Relaxed structures from a DFT study of interstitial H near the interface of HfO2 on In-terminated InP(001)

They can include metastable forms and reference structures, such as a clean host or a free molecule. Learned potentials proposed many of the starting structures, and made any amorphous part.

A periodic cell (H4Hf80In96O182P80), relaxed in HSE06:
442
Lattice="11.8136 11.8136 0 -11.8136 11.8136 0 -0.8021 0.7051 27.9106" pbc="T T T"
O 1.337 1.628 0.223
In -2.681 5.608 0.187
In -0.1 8.83 0.248
H -2.295 10.502 0.172
H 9.518 10.502 0.172
O 1.337 13.441 0.223
In -2.681 17.422 0.187
In -0.1 20.643 0.248
In -6.532 9.328 0.273
In 5.282 9.328 0.273
In -3.08 11.996 0.623
In 8.734 11.996 0.623
In -0.272 3.131 0.762
In -0.272 14.945 0.762
In -9.086 11.97 1.148
In 2.728 11.97 1.148
P -4.641 16.308 1.526
P 7.173 16.308 1.526
P -1.753 7.498 1.649
P 4.033 7.569 1.622
P -1.753 19.312 1.649
P 4.033 19.383 1.622
P 1.33 4.834 1.683
P 1.33 16.647 1.683
P -4.878 10.559 1.801
P 6.935 10.559 1.801
P -7.495 13.73 1.878
P 4.318 13.73 1.878
P 1.059 10.369 2.001
P 1.059 22.183 2.001
P -1.789 13.509 2.148
P 10.025 13.509 2.148
In 5.647 6.065 2.991
In 5.647 17.878 2.991
In -3.33 9 3.109
In 8.484 9 3.109
In 2.641 3.332 3.246
In -0.255 6.08 3.222
In 2.641 15.146 3.246
In -0.255 17.893 3.222
In 2.666 8.918 3.334
In 2.666 20.732 3.334
In -6.215 12.029 3.354
In 5.598 12.029 3.354
In -3.375 15.02 3.367
In 8.439 15.02 3.367
In -0.314 11.95 3.472
In 11.5 11.95 3.472
P -4.764 7.51 4.613
P 7.049 7.51 4.613
P 1.248 1.704 4.727
P -1.797 4.663 4.736
P 4.205 4.714 4.684
P -1.869 10.413 4.73
P 9.944 10.413 4.73
P 1.248 13.517 4.727
P -1.797 16.477 4.736
P 4.205 16.528 4.684
P 1.147 7.525 4.795
P -7.723 10.51 4.759
P 4.09 10.51 4.759
P -4.758 13.48 4.836
P 7.056 13.48 4.836
P 1.147 19.339 4.795
In -0.317 3.132 6.174
In -3.297 6.108 6.192
In 2.686 6.091 6.214
In -6.203 8.999 6.155
In -0.339 9.024 6.223
In 5.611 8.999 6.155
In -9.178 12.005 6.238
In -3.257 11.951 6.224
In 2.636 12.005 6.238
In 8.557 11.951 6.224
In -0.317 14.946 6.174
In -6.251 15.001 6.217
In 5.563 15.001 6.217
In -3.297 17.922 6.192
In 2.686 17.904 6.214
In -0.339 20.837 6.223
P 1.16 4.619 7.642
P 1.16 16.432 7.642
P -1.813 7.552 7.681
P 4.127 7.58 7.697
P -4.729 10.456 7.665
P 1.132 10.526 7.686
P 7.084 10.456 7.665
P -1.762 13.432 7.671
P 10.052 13.432 7.671
P -7.712 13.511 7.682
P 4.101 13.511 7.682
P -4.758 16.443 7.701
P 7.055 16.443 7.701
P -1.813 19.366 7.681
P 4.127 19.393 7.697
P 1.132 22.34 7.686
In 2.605 3.168 9.142
In -0.315 6.086 9.132
In -6.209 11.986 9.06
In 5.604 11.986 9.06
In -3.261 14.92 9.113
In 8.552 14.92 9.113
In 2.605 14.982 9.142
In -0.315 17.899 9.132
In 5.573 6.093 9.195
In -3.254 9.009 9.183
In 2.607 9.041 9.154
In -0.321 11.97 9.213
In 5.573 17.907 9.195
In -3.254 20.822 9.183
In 2.607 20.855 9.154
In -0.321 23.784 9.213
P -7.692 10.556 10.545
P 4.122 10.556 10.545
P -1.784 4.586 10.574
P 1.116 7.573 10.642
P -4.738 13.414 10.567
P 7.076 13.414 10.567
P -10.667 13.523 10.633
P 1.146 13.523 10.633
P -1.784 16.399 10.574
P 1.116 19.387 10.642
P 4.013 4.665 10.66
P -4.723 7.536 10.657
P -1.739 10.413 10.694
P 4.013 16.478 10.66
P -4.723 19.35 10.657
P -1.739 22.227 10.694
In -6.285 14.9 11.944
In 5.529 14.9 11.944
In -6.232 9.082 12.009
In 5.581 9.082 12.009
In -3.276 11.901 12.044
In 8.538 11.901 12.044
In -9.145 12.04 12.009
In 2.669 12.04 12.009
In -0.266 3.247 12.12
In -3.238 6.005 12.101
In -0.266 15.061 12.12
In -3.238 17.818 12.101
In 2.506 6.129 12.209
In 2.506 17.943 12.209
In -0.335 8.907 12.298
In -0.335 20.72 12.298
P -1.821 13.489 13.414
P 9.992 13.489 13.414
P -4.83 16.326 13.422
P 6.984 16.326 13.422
P -7.718 7.709 13.521
P 4.095 7.709 13.521
P -10.509 10.537 13.499
P 1.305 10.537 13.499
P -4.773 10.478 13.558
P 7.04 10.478 13.558
P -7.661 13.464 13.565
P 4.152 13.464 13.565
P -1.827 7.324 13.732
P -1.827 19.138 13.732
P 0.949 4.772 13.763
P 0.949 16.585 13.763
In -0.469 11.858 14.688
In -8.982 15.25 14.734
In 2.831 15.25 14.734
In -0.469 23.672 14.688
In -3.508 14.704 14.826
In 8.305 14.704 14.826
In -6.204 17.942 14.768
In 5.61 17.942 14.768
In -3.412 8.879 14.99
In -6.044 12.109 15.027
In 5.77 12.109 15.027
In -3.412 20.693 14.99
In -8.837 9.396 15.062
In 2.976 9.396 15.062
O -1.636 10.179 15.163
O -1.636 21.992 15.163
O 3.984 5.075 15.586
O 3.985 16.889 15.586
In -0.806 6.006 15.778
In -0.806 17.82 15.778
O -2.341 4.305 15.867
O -4.753 7.168 15.874
O -4.621 13.317 15.912
O 7.193 13.317 15.912
O -2.341 16.118 15.867
O -4.753 18.982 15.874
O -7.34 10.65 15.995
O 4.473 10.65 15.995
H 2.171 8.937 16.507
H 2.171 20.751 16.507
O -0.402 7.938 16.726
O -0.221 11.829 16.746
O -0.402 19.751 16.726
O -0.221 23.642 16.746
O -9.3 14.891 16.785
O 2.514 14.891 16.785
Hf -1.108 9.861 17.045
Hf -1.108 21.675 17.045
O 0.947 5.648 17.124
O -3.211 9.045 17.14
O 0.947 17.461 17.124
O -3.211 20.858 17.14
Hf 3.11 5.109 17.416
Hf 3.11 16.922 17.416
O -6.764 12.972 17.621
O 5.05 12.972 17.621
O -4.824 15.436 17.705
O 6.989 15.436 17.705
Hf -2.893 4.084 17.77
O -5.009 11.245 17.788
O 6.804 11.245 17.788
Hf -2.893 15.897 17.77
O -1.555 5.745 17.89
O 2.989 7.108 17.852
Hf -4.635 7.415 17.857
Hf -6.988 10.864 17.937
Hf 4.825 10.864 17.937
O -2.722 13.856 17.9
O 9.092 13.856 17.9
O -1.555 17.558 17.89
O 2.989 18.922 17.852
Hf -4.635 19.229 17.857
O -0.063 2.816 17.954
O -0.063 14.629 17.954
Hf -4.729 13.338 18.146
Hf 7.084 13.338 18.146
Hf 0.97 7.553 18.221
Hf -8.428 13.839 18.243
Hf 3.386 13.839 18.243
Hf 0.97 19.367 18.221
O -6.009 8.819 18.254
O 5.805 8.819 18.254
O 0.596 9.549 18.321
O -2.071 11.119 18.316
O 9.743 11.119 18.316
O -7.428 15.683 18.343
O 4.385 15.683 18.343
O 0.596 21.362 18.321
Hf -0.911 1.078 18.378
O -6.34 6.331 18.393
O -8.89 11.792 18.416
O 2.923 11.792 18.416
Hf -0.911 12.891 18.378
O -6.34 18.145 18.393
Hf 0.064 4.547 18.789
Hf 0.064 16.36 18.789
O -3.967 5.611 18.907
O -3.967 17.424 18.907
Hf -3.723 10.191 19.036
Hf 8.09 10.191 19.036
O 2.035 4.832 19.194
O 2.035 16.646 19.194
Hf -7.575 7.677 19.419
Hf 4.239 7.677 19.419
O -3.319 7.985 19.388
Hf -5.833 16.381 19.438
Hf 5.981 16.381 19.438
O -3.318 19.799 19.388
O -7.837 9.788 19.531
O 3.977 9.788 19.531
O -1.895 4.16 19.591
O -11.385 11.89 19.609
O 0.429 11.89 19.609
O -1.895 15.974 19.591
Hf -9.955 10.448 19.671
Hf 1.859 10.448 19.671
O -5.529 14.404 19.846
O 6.284 14.404 19.846
O -0.222 6.849 19.854
O 2.13 8.194 19.941
O -4.109 12.28 19.892
O 7.704 12.28 19.892
O -0.222 18.663 19.854
O 2.13 20.007 19.941
Hf -2.303 6.326 19.986
Hf -2.303 18.14 19.986
O -8.737 14.285 20.16
O 3.076 14.286 20.16
O -1.425 1.494 20.511
O 4.133 5.612 20.52
O -1.425 13.308 20.511
O 4.133 17.425 20.52
O -5.025 9.825 20.639
O 6.788 9.825 20.639
O -2.339 10.151 20.616
O -2.339 21.965 20.616
O -6.815 12.119 20.703
O 4.999 12.119 20.703
O 0.304 4.06 20.774
O 0.304 15.874 20.774
Hf 2.308 4.3 21.155
Hf 2.308 16.114 21.155
O 0.54 9.9 21.344
Hf -0.867 11.476 21.257
O 0.54 21.714 21.344
Hf -0.867 23.29 21.257
O -6.975 8.001 21.372
O 4.839 8.001 21.372
Hf -6.854 10.221 21.433
Hf 4.96 10.221 21.433
Hf -5.059 13.226 21.409
Hf 6.754 13.226 21.409
Hf -1.579 3.297 21.464
O -8.989 11.098 21.493
O 2.824 11.098 21.493
Hf -1.579 15.111 21.464
O -5.323 16.827 21.476
O 6.491 16.827 21.476
O -2.514 5.232 21.715
Hf 1.001 7.803 21.721
O -2.514 17.046 21.715
Hf 1.001 19.616 21.721
Hf -8.431 13.08 21.777
Hf 3.383 13.08 21.777
O -3.579 14.571 22.045
O 8.235 14.571 22.045
Hf -3.615 9.912 22.141
Hf 8.199 9.912 22.141
O -9.835 14.502 22.322
O 1.978 14.502 22.322
Hf -6.806 17.947 22.33
Hf 5.008 17.947 22.33
O 1.827 5.98 22.357
O 1.827 17.793 22.357
O -3.619 7.997 22.529
O -6.808 13.929 22.544
O 5.006 13.929 22.544
O -3.619 19.81 22.529
O -5.086 11.425 22.623
O 6.728 11.425 22.623
O -11.386 12.269 22.615
O 0.427 12.269 22.615
O -0.447 7.726 22.95
O -2.134 11.198 22.854
O 9.68 11.198 22.854
O -0.447 19.54 22.95
O 2.305 8.767 22.972
O 2.305 20.58 22.972
O -7.886 16.352 23.103
O 3.927 16.352 23.103
O -0.615 3.376 23.231
Hf -3.949 4.626 23.156
O -0.615 15.189 23.231
Hf -3.949 16.44 23.156
Hf -10.195 10.69 23.263
Hf 1.619 10.69 23.263
O -7.175 10.183 23.423
O 4.639 10.183 23.423
O -9.096 12.562 23.755
O 2.718 12.562 23.755
Hf 0.752 2.071 23.906
O -5.297 6.064 23.857
Hf 0.752 13.884 23.906
O -5.297 17.878 23.857
O 4.028 6.804 24.128
O 4.028 18.618 24.128
O -2.73 5.958 24.319
O -3.783 9.86 24.29
O 8.03 9.86 24.29
O -0.056 10.025 24.318
O -2.73 17.771 24.319
O -0.056 21.838 24.318
Hf 2.216 5.676 24.401
Hf -7.187 14.828 24.423
Hf 4.627 14.828 24.423
O -5.243 15.091 24.352
O 6.571 15.091 24.352
Hf 2.216 17.49 24.401
Hf -3.773 7.759 24.503
Hf -3.773 19.572 24.503
O -2.84 3.461 24.583
Hf -5.57 10.91 24.625
Hf 6.244 10.91 24.625
O -2.84 15.274 24.583
O 2.171 3.598 24.686
O 2.171 15.411 24.686
O -0.978 0.908 24.759
O 0.172 5.904 24.819
O -5.824 8.464 24.794
O 5.99 8.464 24.794
Hf -8.074 8.807 24.785
Hf 3.739 8.807 24.785
Hf -1.931 10.803 24.826
O -0.978 12.722 24.759
O 0.172 17.717 24.819
Hf -1.931 22.617 24.826
Hf -0.113 8.046 24.917
O -6.613 12.725 24.939
O 5.201 12.725 24.939
Hf -0.113 19.859 24.917
O -9.35 10.372 25.115
O 2.464 10.372 25.115
Hf -1.398 4.689 25.21
Hf -1.398 16.502 25.21
O 1.958 7.609 25.264
O -3.863 12.058 25.273
O 7.95 12.058 25.273
O 1.958 19.422 25.264
O -2.015 8.583 25.396
O -2.015 20.397 25.396
Hf -3.969 13.981 25.622
Hf 7.845 13.981 25.622
Hf -6.321 6.547 25.711
Hf -6.321 18.36 25.711
Hf -8.427 12.095 25.777
Hf 3.387 12.095 25.777
O -0.084 3.236 25.862
O -10.387 13.048 25.912
O 1.426 13.048 25.912
O -0.084 15.049 25.862
O -6.83 16.428 25.99
O 4.984 16.428 25.99
O -6.981 10.443 26.118
O 4.833 10.443 26.118
O -4.474 6.873 26.405
O -8.104 14.208 26.404
O 3.709 14.208 26.404
O -4.474 18.687 26.405
Hf -0.615 1.21 26.645
O -7.655 7.758 26.638
O 4.159 7.758 26.638
Hf -0.615 13.024 26.645
Hf 1.845 3.284 26.665
O 2.226 5.243 26.683
Hf 1.845 15.098 26.665
O 2.226 17.057 26.683
O -1.146 11.08 26.778
O -1.146 22.894 26.778
O -2.395 13.86 26.971
O 9.418 13.86 26.971
O 0.23 8.211 27.08
O 0.23 20.025 27.08
O -2.017 5.06 27.162
O -2.016 16.874 27.162
O -5.07 14.076 27.313
O 6.744 14.076 27.313
In 2.036 7.187 27.486
In 2.037 19 27.486
O -8.693 11.607 27.753
O 3.121 11.607 27.753
In -6.681 15.285 27.827
In 5.132 15.285 27.827

A periodic cell (H5Hf80In96O182P80, charge +1), relaxed in HSE06:
443
Lattice="11.8136 11.8136 0 -11.8136 11.8136 0 -0.8021 0.7051 27.9106" pbc="T T T"
O 1.338 1.617 0.221
In -2.714 5.562 0.171
H 9.533 10.51 0.196
O 1.336 13.439 0.22
In -2.676 17.416 0.187
In -0.098 20.643 0.248
In -6.526 9.319 0.257
In 5.293 9.383 0.301
In -0.347 9.075 0.431
In 8.748 12.01 0.626
In -0.257 3.138 0.743
H -1.936 10.508 0.678
In -2.965 12.054 0.651
In -0.208 15.004 0.788
In -9.08 11.958 1.145
In 2.735 12.001 1.158
P -4.641 16.321 1.525
P 7.167 16.294 1.532
P 4.051 7.6 1.627
P -1.749 19.312 1.647
P 4.049 19.39 1.62
P 1.351 4.833 1.68
P -1.786 7.429 1.683
P -4.794 10.561 1.702
P 1.382 16.694 1.704
P 6.953 10.584 1.817
P -7.489 13.729 1.851
P 4.331 13.746 1.887
P 1.064 22.179 2
P 1.091 10.413 2.067
P 10.042 13.528 2.143
P -1.729 13.589 2.183
In 5.664 6.076 2.997
In 5.66 17.89 2.995
In -3.324 9.004 3.114
In 8.498 9.006 3.114
In 2.667 3.326 3.246
In -0.233 6.059 3.244
In -0.241 17.919 3.232
In -6.152 12.03 3.286
In 2.669 15.168 3.268
In 2.686 20.741 3.334
In 2.68 8.916 3.361
In 5.606 12.044 3.37
In 8.45 15.021 3.374
In -3.366 15.063 3.378
In -0.295 11.997 3.514
In 11.511 11.959 3.466
P -4.756 7.522 4.616
P 7.058 7.524 4.617
P 1.263 1.71 4.719
P -1.786 4.659 4.746
P 4.216 4.723 4.679
P -1.859 10.428 4.722
P 9.957 10.424 4.728
P -7.674 10.529 4.716
P -1.78 16.504 4.746
P 4.23 16.547 4.699
P 1.153 7.525 4.804
P 4.101 10.519 4.768
P -4.74 13.485 4.812
P 7.069 13.489 4.846
P 1.274 13.552 4.755
P 1.167 19.358 4.8
In -0.302 3.129 6.181
In -3.283 6.119 6.195
In 2.698 6.091 6.223
In -6.193 9.014 6.155
In -0.334 9.037 6.225
In 5.622 9.009 6.165
In -9.142 12.011 6.213
In -3.249 11.961 6.222
In 8.569 11.954 6.229
In -6.235 15.002 6.207
In -0.307 14.97 6.19
In 5.58 15.012 6.231
In -3.285 17.941 6.202
In 2.698 17.919 6.224
In -0.324 20.853 6.227
In 2.652 12.018 6.253
P 1.17 4.621 7.645
P -1.802 7.563 7.682
P 4.136 7.585 7.698
P -4.718 10.467 7.664
P 1.141 10.535 7.686
P 7.096 10.464 7.67
P -1.753 13.442 7.668
P 10.064 13.434 7.674
P -7.696 13.517 7.674
P 4.118 13.523 7.692
P -4.748 16.448 7.693
P 1.174 16.45 7.653
P 7.072 16.456 7.706
P -1.798 19.383 7.685
P 4.141 19.409 7.699
P 1.16 22.355 7.672
In 2.618 3.169 9.141
In -0.306 6.091 9.132
In -6.2 11.994 9.061
In 5.616 11.993 9.067
In -3.253 14.927 9.112
In 8.566 14.925 9.115
In 2.615 14.991 9.149
In -0.307 17.913 9.139
In 5.583 6.095 9.193
In -3.246 9.017 9.185
In 2.614 9.047 9.155
In -0.314 11.978 9.214
In 5.584 17.918 9.197
In -3.243 20.831 9.19
In 2.617 20.866 9.156
In -0.301 23.787 9.21
P -7.683 10.564 10.547
P 4.129 10.56 10.544
P -1.774 4.592 10.575
P 1.124 7.579 10.641
P -4.728 13.421 10.566
P 7.089 13.421 10.569
P -10.656 13.528 10.633
P 1.153 13.53 10.633
P -1.776 16.406 10.572
P 1.127 19.398 10.644
P 4.022 4.669 10.657
P -4.714 7.544 10.659
P -1.731 10.42 10.694
P 4.025 16.488 10.661
P -4.715 19.353 10.655
P -1.723 22.234 10.693
In -6.278 14.904 11.943
In 5.538 14.905 11.943
In -6.227 9.086 12.01
In 5.588 9.084 12.006
In -3.268 11.907 12.044
In 8.551 11.906 12.044
In -9.138 12.045 12.012
In 2.674 12.044 12.008
In -0.257 3.251 12.119
In -3.233 6.007 12.101
In -0.26 15.066 12.119
In -3.233 17.821 12.1
In 2.513 6.133 12.206
In 2.513 17.949 12.209
In -0.329 8.91 12.298
In -0.328 20.725 12.301
P -1.815 13.494 13.416
P 10.002 13.494 13.417
P -4.824 16.329 13.422
P 6.99 16.329 13.425
P -7.713 7.714 13.522
P 4.102 7.711 13.518
P -10.504 10.542 13.502
P 1.31 10.541 13.498
P -4.766 10.482 13.557
P 7.048 10.48 13.554
P -7.655 13.47 13.565
P 4.16 13.466 13.561
P -1.823 7.327 13.732
P -1.823 19.14 13.732
P 0.955 4.777 13.761
P 0.954 16.591 13.761
In -0.464 11.86 14.687
In 2.835 15.249 14.727
In -8.977 15.255 14.732
In -0.464 23.673 14.69
In -3.506 14.705 14.825
In 8.31 14.703 14.825
In -6.201 17.942 14.765
In 5.609 17.942 14.767
In -3.411 8.879 14.987
In -6.04 12.11 15.021
In 5.775 12.108 15.02
In -3.411 20.692 14.988
In -8.836 9.398 15.063
In 2.98 9.396 15.058
O -1.633 10.18 15.163
O -1.636 21.994 15.165
O 3.989 5.078 15.592
O 3.983 16.89 15.588
In -0.807 6.002 15.772
In -0.812 17.818 15.777
O -2.337 4.305 15.872
O -4.752 7.164 15.877
O -4.623 13.322 15.915
O 7.195 13.316 15.914
O -2.342 16.121 15.872
O -4.75 18.978 15.876
O -7.341 10.657 15.992
O 4.476 10.651 15.993
H 2.172 8.931 16.501
H 2.181 20.752 16.514
O -0.406 7.935 16.726
O -0.222 11.83 16.747
O -0.406 19.749 16.727
O -0.223 23.641 16.749
O -9.299 14.895 16.783
O 2.511 14.885 16.779
Hf -1.109 9.862 17.042
Hf -1.112 21.673 17.044
O 0.944 5.645 17.124
O -3.213 9.05 17.139
O 0.936 17.457 17.127
O -3.212 20.857 17.142
Hf 3.11 5.106 17.417
Hf 3.094 16.915 17.409
O -6.769 12.972 17.63
O 5.05 12.97 17.624
O -4.832 15.435 17.711
O 6.985 15.432 17.71
Hf -2.897 4.083 17.772
O -5.013 11.245 17.785
O 6.805 11.241 17.79
Hf -2.901 15.898 17.772
O -1.556 5.744 17.901
O 2.987 7.108 17.855
Hf -4.642 7.413 17.857
Hf -6.992 10.864 17.932
Hf 4.826 10.862 17.933
O -2.726 13.857 17.901
O 9.092 13.856 17.903
O -1.565 17.561 17.903
O 2.98 18.912 17.855
Hf -4.637 19.223 17.857
O -0.052 2.809 17.962
O -0.066 14.63 17.955
Hf -4.734 13.338 18.144
Hf 7.085 13.333 18.143
Hf 0.968 7.55 18.211
O -6.018 8.818 18.244
Hf -8.438 13.837 18.241
Hf 3.384 13.838 18.238
Hf 0.963 19.364 18.223
O 5.802 8.813 18.25
O 0.6 9.547 18.317
O -2.071 11.12 18.317
O 9.741 11.117 18.32
O 4.378 15.684 18.341
O 0.591 21.36 18.323
Hf -0.911 1.074 18.378
O -6.34 6.332 18.406
O -8.897 11.789 18.417
O 2.921 11.79 18.413
Hf -0.914 12.893 18.374
O -7.435 15.68 18.353
O -6.344 18.14 18.397
Hf 0.062 4.543 18.79
Hf 0.053 16.359 18.793
O -3.97 5.606 18.909
O -3.976 17.42 18.916
Hf -3.725 10.189 19.023
Hf 8.091 10.183 19.032
O 2.03 4.838 19.199
O 2.025 16.637 19.194
Hf -7.583 7.676 19.416
Hf 4.24 7.679 19.414
O -3.322 7.982 19.382
Hf -5.839 16.377 19.444
Hf 5.975 16.374 19.434
O -3.323 19.795 19.389
O -7.841 9.786 19.531
O 3.978 9.787 19.53
O -1.896 4.151 19.591
O -11.39 11.887 19.615
O 0.429 11.891 19.609
O -1.905 15.966 19.594
Hf -9.961 10.444 19.669
Hf 1.859 10.449 19.661
O 6.28 14.396 19.848
O -0.218 6.854 19.857
O 2.131 8.191 19.944
O -4.113 12.275 19.893
O 7.702 12.272 19.897
O -5.527 14.402 19.854
O -0.227 18.663 19.864
O 2.124 20.007 19.942
Hf -2.309 6.325 19.983
Hf -2.313 18.136 19.992
O -8.751 14.285 20.159
O 3.071 14.282 20.158
O -1.428 1.493 20.517
O 4.125 5.612 20.527
O -1.431 13.304 20.513
O 4.118 17.416 20.526
O -5.032 9.821 20.627
O 6.785 9.814 20.635
O -2.336 10.137 20.608
O -2.339 21.955 20.618
O -6.82 12.115 20.707
O 4.991 12.114 20.703
O 0.298 4.061 20.781
O 0.291 15.873 20.783
Hf 2.301 4.301 21.157
Hf -0.872 11.47 21.245
Hf 2.297 16.109 21.151
O 0.542 9.892 21.338
O 0.532 21.71 21.348
Hf -0.875 23.286 21.258
O -6.98 7.995 21.371
O 4.821 8.005 21.379
Hf -6.861 10.214 21.429
Hf 4.962 10.217 21.442
Hf -5.066 13.212 21.406
Hf 6.748 13.216 21.403
Hf -1.582 3.296 21.462
O -8.997 11.093 21.493
O 2.825 11.081 21.497
Hf -1.593 15.108 21.464
O -5.341 16.823 21.49
O 6.477 16.815 21.477
O -2.526 5.221 21.708
Hf 0.996 7.789 21.683
O -2.535 17.031 21.717
Hf 0.985 19.611 21.716
Hf -8.443 13.075 21.769
Hf 3.376 13.074 21.771
O 8.229 14.562 22.047
Hf -3.619 9.894 22.121
Hf 8.193 9.9 22.136
O -3.588 14.559 22.066
O -9.843 14.501 22.325
O 1.963 14.493 22.316
Hf 4.994 17.941 22.325
Hf -6.822 17.953 22.334
O 1.813 5.982 22.363
O 1.818 17.79 22.357
O -3.633 7.975 22.502
O -6.824 13.926 22.541
O 4.996 13.922 22.543
O -3.624 19.799 22.527
O -5.09 11.403 22.625
O 6.694 11.391 22.623
O -11.389 12.269 22.618
O 0.42 12.259 22.612
O -2.15 11.204 22.839
O -0.505 7.709 22.884
O 9.663 11.204 22.851
O 2.228 8.722 23.029
O -0.459 19.53 22.951
O 2.291 20.573 22.975
Hf -3.963 4.612 23.144
O 3.916 16.344 23.116
O -7.905 16.364 23.112
Hf -3.97 16.421 23.164
O -0.626 3.392 23.252
Hf -10.202 10.684 23.26
Hf 1.622 10.688 23.252
O -0.649 15.191 23.25
O -7.195 10.177 23.418
O 4.6 10.159 23.434
O 2.715 12.559 23.748
O -9.086 12.57 23.758
Hf 0.748 2.065 23.907
O -5.302 6.062 23.853
Hf 0.735 13.88 23.895
O -5.317 17.879 23.859
O 3.993 6.82 24.147
O 4.022 18.615 24.124
O -2.73 5.941 24.297
O -3.77 9.83 24.268
O 8.029 9.85 24.283
O -0.07 10.023 24.282
O -5.275 15.087 24.34
O 6.559 15.079 24.348
O -2.751 17.749 24.313
O -0.068 21.833 24.311
Hf 2.213 5.67 24.417
Hf -7.218 14.818 24.408
Hf 4.621 14.82 24.417
Hf 2.2 17.489 24.396
Hf -3.78 7.732 24.474
Hf -3.774 19.565 24.501
O -2.86 3.451 24.588
Hf -5.57 10.857 24.618
Hf 6.231 10.879 24.627
O -2.883 15.247 24.648
O 2.164 3.604 24.684
O -0.999 12.723 24.749
O 2.121 15.414 24.677
O -0.986 0.909 24.756
O 0.174 5.91 24.785
Hf -0.138 8.04 24.783
O -5.823 8.476 24.785
O 5.987 8.475 24.809
Hf -8.093 8.803 24.78
Hf 3.716 8.811 24.826
Hf -1.942 10.802 24.802
O 0.157 17.71 24.825
Hf -1.938 22.612 24.821
O 5.194 12.706 24.944
Hf -0.119 19.853 24.917
O -6.575 12.712 24.951
O -9.364 10.372 25.113
O 2.435 10.379 25.123
Hf -1.388 4.663 25.162
Hf -1.417 16.489 25.206
O -3.873 11.986 25.323
O 7.934 12.038 25.277
O 1.95 19.415 25.263
O 1.899 7.645 25.38
O -1.998 8.539 25.351
O -2.023 20.383 25.396
Hf -4.05 13.93 25.609
Hf 7.829 13.964 25.618
Hf -6.332 6.542 25.702
Hf -6.314 18.35 25.708
Hf -8.412 12.085 25.769
Hf 3.374 12.096 25.772
O -0.083 3.236 25.872
O -10.392 13.045 25.903
O 1.41 13.049 25.892
O -0.126 15.036 25.889
O -6.846 16.429 25.991
O 4.984 16.427 25.994
O -6.997 10.425 26.104
O 4.802 10.427 26.126
O -4.479 6.871 26.391
O -8.106 14.194 26.378
O 3.694 14.211 26.387
O -4.469 18.672 26.4
Hf -0.623 1.203 26.644
O -7.66 7.753 26.631
Hf -0.624 13.022 26.633
O 2.224 5.229 26.677
O 4.168 7.731 26.653
O -1.103 11.053 26.729
Hf -9.966 15.073 26.668
Hf 1.831 15.098 26.653
O 2.221 17.051 26.682
O -1.153 22.889 26.772
O -2.468 13.716 26.991
O 9.41 13.856 26.963
O -1.97 5.102 27.143
O 0.23 20.025 27.079
O -2.008 16.861 27.174
O 0.053 8.102 27.28
O -5.072 14.084 27.328
O 6.738 14.073 27.311
In 2.136 7.15 27.514
In 2.035 18.997 27.49
H -0.495 7.367 27.586
O -8.68 11.609 27.746
O 3.11 11.63 27.755
In -6.68 15.295 27.823
In 5.124 15.282 27.825
